IrAu8 (I4/mmm)

The starting structure is a guess, made by putting other elements into a known structure and scaling its cell.

Structure relaxed by r2SCAN in our DFT code. Also run on that structure: PBEsol+SOC (GPAW). Relaxed separately: PBEsol (our DFT code) and the machine-learned potential PET-OMAD-S.

Computing times, on virtual CPUs of a shared Intel Xeon server
Method | k-points | One run
r2SCAN (our DFT code) | 9×9×9 | 84 s on 2 CPUs
r2SCAN (VASP) | 9×9×9 | not given
PBEsol (our DFT code) | 9×9×9 | 1.9 min on 1 CPU
PBEsol+SOC (GPAW) | 9×9×9 | not given
r2SCAN-L (VASP) | 9×9×9 | not given
r2SCAN+D3(BJ)-ATM+SOC (our DFT code) | 9×9×9 | 1.9 min on 4 CPUs
HISS (our DFT code) | 9×9×9 | 84 s on 16 CPUs
HSE06 (our DFT code) | 9×9×9 | 84 s on 16 CPUs
PET-OMAD-S | n/a | under 1 s on 1 CPU
One run is the wall time to compute the 9-atom cell from scratch, at fixed geometry with those k-points, plus any analysis of its bands, orbitals and charges, which differs between methods.

The density of states is a broadened average over interpolated bands, and can be 20% or more from the value at the Fermi level itself.

data_IrAu8
_symmetry_space_group_name_H-M 'I4/mmm'
_symmetry_Int_Tables_number 139
_cell_length_a 8.649
_cell_length_b 8.649
_cell_length_c 4.116
_cell_angle_alpha 90
_cell_angle_beta 90
_cell_angle_gamma 90
loop_
_atom_site_label
_atom_site_fract_x
_atom_site_fract_y
_atom_site_fract_z
Ir1 0 0 0
Au1 0.3359 0.3359 0
Au2 0 0.3306 0

Formation energy (eV/atom): r2SCAN gives 0.161, PBEsol gives 0.153, PET-OMAD-S gives 0.141
Bulk modulus (GPa): PBEsol gives 191, PET-OMAD-S gives 181
Density of states within 0.4 eV of E_F (states/eV per atom): r2SCAN gives 0.52, PBEsol gives 0.55, PBEsol+SOC gives 0.58
Shear modulus (GPa): PBEsol gives 26, PET-OMAD-S gives 27

The hybrid HISS in our DFT code disagrees on the density of states within 0.4 eV of E_F, giving 0.37 states/eV per atom.

At 0 K, PBEsol finds no imaginary vibration at the zone centre. In r2SCAN it is unstable against its elements.